Relaxed surfaces of GeFe5Ni6 (P4/mmm)

Miller indices refer to the conventional cell with roughly a = 3.6 Å, c = 10.5 Å. A slab's termination, or an adsorbate's site, needn't be the most stable one. Unless it was free, the lattice is the bulk crystal's, which may come from another functional.

A (001) slab (5 Fe, 1 Ge and 6 Ni atoms, net moment 18.5 μB), relaxed in r2SCAN with the first 4 atoms held:
12
Lattice="3.5782 0 0 0 3.5782 0 0 0 22.9811" pbc="T T F"
Fe 0 0 10.613
Fe 1.789 1.789 10.634
Ni 1.789 0 12.375
Ni 0 1.789 12.375
Ge 0 0 7.089
Fe 1.789 1.789 7.064
Ni 1.789 0 8.85
Ni 0 1.789 8.85
Fe 0 0 14.141
Fe 1.789 1.789 14.139
Ni 1.789 0 15.811
Ni 0 1.789 15.811

A (001) slab (10 Fe, 2 Ge and 12 Ni atoms, net moment 36.8 μB), relaxed in r2SCAN:
24
Lattice="5.0603 0 0 0 5.0603 0 0 0 24.7503" pbc="T T F"
Ge 0 0 7.274
Fe 2.53 0 7.376
Ni 1.26 1.313 8.865
Ni 3.8 1.313 8.865
Ni 1.26 3.748 8.865
Ni 3.8 3.748 8.865
Fe 0 0 10.616
Fe 2.53 0 10.582
Fe 2.53 2.53 10.636
Fe 0 2.53 10.659
Ni 1.265 1.265 12.375
Ni 3.795 1.265 12.375
Ni 1.265 3.795 12.375
Ni 3.795 3.795 12.375
Fe 0 0 14.114
Fe 2.53 0 14.092
Fe 2.53 2.53 14.134
Fe 0 2.53 14.168
Ni 1.27 1.217 15.885
Ni 3.79 1.217 15.885
Ni 1.27 3.843 15.885
Ni 3.79 3.843 15.885
Fe 0 2.53 17.375
Ge 2.53 2.53 17.477

A (113) slab (30 Fe, 6 Ge and 36 Ni atoms, net moment 110.4 μB), relaxed in r2SCAN:
72
Lattice="5.0603 0 0 2.5302 13.0458 0 0 0 24.4603" pbc="T T F"
Ge 5.06 8.792 6.822
Fe 5.06 4.436 7.039
Fe 2.53 8.837 7.002
Fe 5.06 0.049 7.102
Fe 2.53 0.086 7.124
Fe 2.53 4.438 7.101
Ni 3.81 10.928 7.138
Ni 6.311 10.928 7.138
Ni 1.265 2.232 7.163
Ni 3.796 2.232 7.163
Ni 3.798 6.642 7.185
Ni 6.323 6.642 7.185
Ni 1.263 0.624 9.146
Ni 3.798 0.624 9.146
Fe 2.53 2.787 9.15
Ni 1.259 4.978 9.123
Ni 3.801 4.978 9.123
Ni 3.805 9.293 9.082
Ni 6.316 9.293 9.082
Fe 2.53 11.504 9.149
Fe 5.06 2.802 9.156
Ge 2.53 7.189 9.166
Fe 5.06 7.18 9.16
Fe 5.06 11.497 9.185
Fe 2.53 1.309 11.218
Fe 5.06 1.294 11.213
Ni 1.261 3.494 11.192
Ni 3.799 3.494 11.192
Fe 2.53 5.671 11.187
Ge 5.06 5.665 11.222
Ni 3.792 7.848 11.202
Ni 6.328 7.848 11.202
Fe 2.53 10.021 11.18
Fe 5.06 10.031 11.209
Ni 3.792 12.194 11.207
Ni 6.329 12.194 11.207
Ge 2.53 4.233 13.238
Fe 2.53 8.604 13.248
Fe 5.06 8.589 13.242
Ni 1.262 2.051 13.258
Ni 3.798 2.051 13.258
Fe 5.06 4.227 13.273
Ni 1.269 6.405 13.268
Ni 3.791 6.405 13.268
Ni 3.792 10.75 13.254
Ni 6.329 10.75 13.254
Fe 2.53 12.923 13.28
Fe 5.06 12.914 13.251
Fe 2.53 2.719 15.301
Ge 5.06 2.71 15.294
Ni 1.271 4.92 15.337
Ni 3.789 4.92 15.337
Fe 2.53 7.096 15.304
Fe 5.06 7.111 15.31
Ni 3.793 9.274 15.314
Ni 6.328 9.274 15.314
Fe 2.53 11.441 15.311
Fe 5.06 11.447 15.276
Ni 1.275 0.605 15.378
Ni 3.786 0.605 15.378
Ni 1.268 3.257 17.276
Ni 3.793 3.257 17.276
Ni 3.795 7.667 17.298
Ni 6.326 7.667 17.298
Fe 5.06 9.813 17.337
Ni 3.81 12.017 17.323
Ni 6.311 12.017 17.323
Fe 2.53 5.462 17.421
Fe 5.06 5.46 17.359
Fe 2.53 9.849 17.358
Fe 5.06 1.061 17.458
Ge 2.53 1.106 17.638

A (112) slab (25 Fe, 5 Ge and 30 Ni atoms, net moment 92.7 μB), relaxed in r2SCAN with the first 24 atoms held:
60
Lattice="5.0603 0 0 0 11.7552 0 0 0 25.1754" pbc="T T F"
Ni 1.265 7.435 10.493
Ni 3.795 7.435 10.493
Fe 0 5.271 10.862
Fe 2.53 5.29 10.871
Ni 1.265 3.155 11.254
Ni 3.795 3.155 11.254
Fe 0 1.02 11.637
Fe 2.53 1.038 11.646
Ni 1.265 10.629 12.016
Ni 3.795 10.629 12.016
Fe 0 8.488 12.396
Ge 2.53 8.488 12.396
Ni 1.265 6.346 12.776
Ni 3.795 6.346 12.776
Fe 2.53 4.182 13.146
Fe 0 4.201 13.155
Ni 1.265 2.066 13.538
Ni 3.795 2.066 13.538
Fe 0 11.704 13.93
Fe 2.53 11.686 13.921
Ni 1.265 9.54 14.3
Ni 3.795 9.54 14.3
Ge 0 7.399 14.68
Fe 2.53 7.399 14.68
Fe 0 3.104 7.211
Fe 2.53 3.185 7.245
Ni 1.282 1.038 7.508
Ni 3.779 1.038 7.508
Ge 2.53 10.67 7.547
Fe 0 10.739 7.76
Ni 1.268 8.628 8.279
Ni 3.792 8.628 8.279
Fe 2.53 6.425 8.526
Fe 0 6.468 8.604
Ni 1.26 4.328 8.937
Ni 3.801 4.328 8.937
Fe 0 2.125 9.359
Fe 2.53 2.121 9.38
Ni 1.273 11.679 9.715
Ni 3.787 11.679 9.715
Ge 0 9.598 10.128
Fe 2.53 9.606 10.097
Ni 1.273 5.316 15.081
Ni 3.788 5.316 15.081
Fe 0 3.125 15.42
Fe 2.53 3.129 15.389
Ni 1.264 0.947 15.801
Ni 3.797 0.947 15.801
Fe 0 10.501 16.237
Fe 2.53 10.53 16.274
Ni 1.271 8.339 16.537
Ni 3.79 8.339 16.537
Fe 0 6.204 17.039
Ge 2.53 6.272 17.224
Ni 1.28 4.137 17.286
Ni 3.78 4.137 17.286
Fe 0 2.038 17.642
Fe 2.53 1.988 17.636
Ni 1.25 11.683 17.99
Ni 3.81 11.683 17.99

A (100) slab (15 Fe, 3 Ge and 18 Ni atoms, net moment 55.3 μB), relaxed in r2SCAN with the first 12 atoms held:
36
Lattice="3.5782 0 0 0 10.6103 0 0 0 23.0854" pbc="T T F"
Ge 0 0 10.648
Ni 1.789 1.769 10.648
Fe 0 3.543 10.648
Ni 1.789 5.305 10.648
Fe 0 7.067 10.648
Ni 1.789 8.841 10.648
Fe 1.789 0 12.437
Ni 0 1.769 12.437
Fe 1.789 3.564 12.437
Ni 0 5.305 12.437
Fe 1.789 7.047 12.437
Ni 0 8.841 12.437
Ge 0 0 6.883
Ni 1.789 1.658 7.122
Fe 0 3.539 7.134
Fe 0 7.071 7.134
Ni 1.789 8.952 7.122
Ni 1.789 5.305 7.164
Fe 1.789 0 8.837
Ni 0 1.725 8.847
Ni 0 8.885 8.847
Fe 1.789 3.527 8.852
Ni 0 5.305 8.869
Fe 1.789 7.083 8.852
Ni 1.789 1.738 14.22
Fe 0 3.531 14.216
Ni 1.789 5.305 14.225
Fe 0 7.079 14.216
Ni 1.789 8.872 14.22
Ge 0 0 14.258
Ni 0 1.738 15.927
Ni 0 5.305 15.903
Ni 0 8.872 15.927
Fe 1.789 3.529 16.025
Fe 1.789 7.081 16.025
Fe 1.789 0 16.201
